Relaxed structures: Cmc21 Gd3GaO6(110) on Pnma GeS(001)

2 cells of Gd3GaO6(110) on 2 of GeS(001), with [1-10] along [010]; the film is strained by +0.9% and −3.5% in the plane and +1.2% along its normal. The learned potential PET-MAD placed the film on the substrate, for up to three pairs of terminations. DFT then relaxed up to 6 Å on each side of the interface, with the rest of the substrate held and the rest of the film rigid, and the same atoms of each slab alone.

The interface (12 Ga, 36 Gd, 40 Ge, 72 O and 40 S atoms), relaxed in r2SCAN+rVV10:
200
Lattice="7.2042 0 0 0 10.5188 0 0 0 57.6" pbc="T T F"
Ge 2.708 0.469 7.138
Ge 6.31 0.469 7.138
S 0.908 1.477 8.408
S 4.51 1.477 8.408
S 2.705 8.924 8.422
S 6.307 8.924 8.422
Ge 0.899 3.919 8.897
Ge 4.501 3.919 8.897
Ge 0.903 9.251 10.017
Ge 4.505 9.251 10.017
S 2.7 3.632 10.475
S 6.302 3.632 10.475
S 0.902 6.888 10.6
S 4.505 6.888 10.6
Ge 2.708 1.262 11.204
Ge 6.31 1.262 11.204
Ge 2.705 6.58 12.193
Ge 6.307 6.58 12.193
S 0.909 1.608 12.791
S 4.511 1.608 12.791
S 2.702 8.924 12.9
S 6.304 8.924 12.9
Ge 0.9 3.96 13.449
Ge 4.503 3.96 13.449
Ge 0.9 9.219 14.495
Ge 4.503 9.219 14.495
S 2.702 3.664 15.044
S 6.304 3.664 15.044
S 0.9 6.854 15.104
S 4.503 6.854 15.104
Ge 2.702 1.299 15.653
Ge 6.304 1.299 15.653
Ge 2.702 6.559 16.7
Ge 6.304 6.559 16.7
S 0.9 1.595 17.248
S 4.503 1.595 17.248
S 2.702 8.924 17.309
S 6.304 8.924 17.309
Ge 0.9 3.96 17.858
Ge 4.503 3.96 17.858
Ge 0.9 9.219 18.904
Ge 4.503 9.219 18.904
S 2.702 3.664 19.453
S 6.304 3.664 19.453
S 0.9 6.854 19.514
S 4.503 6.854 19.514
Ge 2.702 1.299 20.062
Ge 6.304 1.299 20.062
Ge 2.702 6.559 21.109
Ge 6.304 6.559 21.109
S 0.9 1.595 21.658
S 4.503 1.595 21.658
S 2.702 8.924 21.719
S 6.304 8.924 21.719
Ge 0.9 3.96 22.267
Ge 4.503 3.96 22.267
Ge 0.9 9.219 23.314
Ge 4.503 9.219 23.314
S 2.708 3.681 23.891
S 6.303 3.674 23.883
S 0.893 6.833 23.944
S 4.499 6.848 23.864
Ge 2.702 1.326 24.52
Ge 6.335 1.315 24.512
Ge 2.734 6.498 25.469
Ge 6.277 6.513 25.517
S 2.692 8.971 25.99
S 6.328 9.001 25.996
S 0.919 1.501 26.132
S 4.528 1.576 26.15
Ge 0.91 3.768 27.089
Ge 4.587 3.872 27.404
Ge 4.509 9.765 27.401
Ge 0.937 9.164 27.528
S 0.84 6.718 28.038
S 4.471 7.01 28.187
S 2.643 3.343 28.68
S 6.484 3.238 28.807
Ge 6.333 7.449 29.37
Ge 3.082 7.848 29.853
Gd 1.007 4.955 30.539
O 6.068 5.919 30.547
O 6.034 0.411 30.573
O 2.971 6.163 30.742
Gd 0.912 10.193 30.666
O 2.867 0.598 30.819
Ga 4.451 10.361 31.242
Ga 4.491 5.17 31.29
O 4.268 8.471 31.338
O 4.274 3.436 31.613
Gd 6.194 2.236 32.037
O 0.933 3.503 32.1
Gd 6.288 7.53 32.331
O 0.978 8.77 32.312
O 0.787 6.121 32.528
O 0.717 0.903 32.569
Gd 2.675 2.047 32.691
O 4.65 0.714 32.941
Gd 2.651 7.318 32.922
O 4.647 6.037 32.969
O 6.004 3.36 34.089
Gd 0.823 4.629 34.208
O 5.955 8.693 34.164
Gd 0.836 10.014 34.279
O 2.748 3.49 34.503
O 2.777 8.781 34.573
O 2.491 0.902 34.788
O 2.47 6.116 34.82
Gd 4.381 4.907 34.937
Gd 4.385 10.257 34.971
O 6.437 5.955 35.499
O 6.441 0.702 35.564
Ga 6.244 2.496 35.705
Ga 6.237 7.747 35.741
O 0.531 3.418 36.324
O 0.531 8.677 36.324
Gd 2.52 2.33 36.465
Gd 2.52 7.59 36.465
O 4.91 3.265 36.77
O 4.91 8.524 36.77
O 4.156 0.639 37.365
O 4.156 5.899 37.365
Gd 6.567 4.929 37.674
Gd 6.567 10.189 37.674
O 1.328 0.78 37.818
O 1.328 6.04 37.818
Ga 2.83 5.125 38.438
Ga 2.83 10.384 38.438
O 2.681 3.308 38.589
O 2.681 8.567 38.589
Gd 4.699 2.298 39.169
Gd 4.699 7.557 39.169
O 6.593 3.514 39.349
O 6.593 8.773 39.349
O 6.298 0.88 39.587
O 6.298 6.139 39.587
Gd 1.037 2.08 39.871
Gd 1.037 7.339 39.871
O 3.071 0.791 40.039
O 3.071 6.051 40.039
O 4.381 3.407 41.143
O 4.381 8.666 41.143
Gd 6.438 4.694 41.316
Gd 6.438 9.954 41.316
O 1.187 3.509 41.603
O 1.187 8.768 41.603
O 0.876 0.886 41.842
O 0.876 6.145 41.842
Gd 2.783 4.967 42.02
Gd 2.783 10.227 42.02
O 4.845 0.694 42.594
O 4.845 5.953 42.594
Ga 4.636 2.494 42.744
Ga 4.636 7.754 42.744
O 6.136 3.418 43.369
O 6.136 8.677 43.369
Gd 0.92 2.33 43.509
Gd 0.92 7.59 43.509
O 3.31 3.265 43.814
O 3.31 8.524 43.814
O 2.557 0.639 44.409
O 2.557 5.899 44.409
Gd 4.967 4.929 44.719
Gd 4.967 10.189 44.719
O 6.932 0.78 44.863
O 6.932 6.04 44.863
Ga 1.23 5.125 45.482
Ga 1.23 10.384 45.482
O 1.06 3.318 45.613
O 1.06 8.578 45.613
Gd 3.109 2.319 46.223
Gd 3.109 7.578 46.223
O 4.991 3.5 46.331
O 4.991 8.759 46.331
O 4.713 0.872 46.638
O 4.713 6.131 46.638
Gd 6.625 2.069 46.848
Gd 6.625 7.328 46.848
O 1.458 0.828 47.032
O 1.458 6.087 47.032
O 2.864 3.456 48.143
O 2.864 8.716 48.143
Gd 4.793 4.734 48.386
Gd 4.793 9.994 48.386
O 6.767 3.552 48.463
O 6.767 8.812 48.463
Gd 1.334 4.909 48.913
Gd 1.334 10.168 48.913
O 6.563 0.854 49.037
O 6.563 6.113 49.037
O 3.158 0.765 49.515
O 3.158 6.024 49.515
Ga 3.032 2.544 49.849
Ga 3.032 7.803 49.849
Gd 6.588 2.505 50.3
O 4.624 3.332 50.324
Gd 6.588 7.765 50.3
O 4.624 8.591 50.324
O 1.442 3.199 50.557
O 1.442 8.458 50.557

The strained slab of Cmc21 Gd3GaO6(110) alone (12 Ga, 36 Gd and 72 O atoms), relaxed in r2SCAN+rVV10:
120
Lattice="7.2042 0 0 0 10.5188 0 0 0 33.6" pbc="T T F"
O 6.036 0.567 6.738
O 6.036 5.826 6.738
O 2.883 0.73 6.958
Gd 0.917 5.11 6.966
O 2.883 5.989 6.958
Gd 0.917 10.369 6.966
Ga 4.452 5.178 7.458
Ga 4.452 10.438 7.457
O 4.297 3.405 7.795
O 4.297 8.664 7.795
O 0.919 3.498 8.322
O 0.919 8.758 8.322
Gd 6.149 2.288 8.402
Gd 6.149 7.547 8.402
O 0.732 0.913 8.812
O 0.732 6.173 8.812
Gd 2.696 2.099 8.956
Gd 2.696 7.358 8.956
O 4.638 0.791 9.179
O 4.638 6.051 9.179
O 6.007 3.405 10.347
O 6.007 8.665 10.346
Gd 0.84 4.695 10.48
Gd 0.84 9.954 10.48
O 2.758 3.51 10.729
O 2.758 8.769 10.729
O 2.487 0.888 11.002
O 2.487 6.147 11.002
Gd 4.38 4.958 11.149
Gd 4.38 10.218 11.149
O 6.447 0.692 11.746
O 6.447 5.952 11.746
Ga 6.249 2.486 11.933
Ga 6.249 7.745 11.933
O 0.54 3.414 12.528
O 0.54 8.673 12.528
Gd 2.528 2.327 12.668
Gd 2.528 7.586 12.668
O 4.918 3.261 12.973
O 4.918 8.521 12.973
O 4.165 0.636 13.568
O 4.165 5.895 13.568
Gd 6.575 4.926 13.878
Gd 6.575 10.185 13.878
O 1.337 0.777 14.021
O 1.337 6.036 14.021
Ga 2.838 5.121 14.641
Ga 2.838 10.38 14.641
O 2.69 3.304 14.792
O 2.69 8.564 14.792
Gd 4.708 2.294 15.372
Gd 4.708 7.553 15.372
O 6.601 3.51 15.553
O 6.601 8.769 15.553
O 6.306 0.876 15.79
O 6.306 6.135 15.79
Gd 1.046 2.076 16.075
Gd 1.046 7.336 16.075
O 3.079 0.788 16.242
O 3.079 6.047 16.242
O 4.39 3.403 17.347
O 4.39 8.663 17.347
Gd 6.447 4.691 17.52
Gd 6.447 9.95 17.52
O 1.195 3.505 17.807
O 1.195 8.765 17.807
O 0.884 0.882 18.046
O 0.884 6.141 18.046
Gd 2.791 4.964 18.224
Gd 2.791 10.223 18.224
O 4.854 0.69 18.797
O 4.854 5.949 18.797
Ga 4.644 2.491 18.947
Ga 4.644 7.75 18.947
O 6.145 3.414 19.572
O 6.145 8.673 19.572
Gd 0.929 2.327 19.712
Gd 0.929 7.586 19.712
O 3.319 3.261 20.018
O 3.319 8.521 20.018
O 2.566 0.636 20.613
O 2.566 5.895 20.613
Gd 4.976 4.926 20.922
Gd 4.976 10.185 20.922
O 6.941 0.777 21.066
O 6.941 6.036 21.066
Ga 1.239 5.121 21.686
Ga 1.239 10.38 21.686
O 1.069 3.314 21.816
O 1.069 8.574 21.816
Gd 3.117 2.315 22.426
Gd 3.117 7.575 22.426
O 5 3.497 22.535
O 5 8.756 22.535
O 4.722 0.868 22.842
O 4.722 6.128 22.842
Gd 6.634 2.065 23.051
Gd 6.634 7.324 23.051
O 1.466 0.824 23.235
O 1.466 6.084 23.235
O 2.873 3.453 24.346
O 2.873 8.712 24.346
Gd 4.801 4.731 24.59
Gd 4.801 9.99 24.59
O 6.775 3.549 24.667
O 6.775 8.808 24.667
Gd 1.343 4.905 25.116
Gd 1.343 10.164 25.116
O 6.571 0.85 25.24
O 6.571 6.109 25.24
O 3.167 0.761 25.719
O 3.167 6.021 25.719
Ga 3.041 2.54 26.052
Ga 3.041 7.8 26.052
Gd 6.597 2.502 26.503
O 4.633 3.328 26.527
Gd 6.597 7.761 26.503
O 4.633 8.587 26.527
O 1.451 3.195 26.76
O 1.451 8.455 26.76
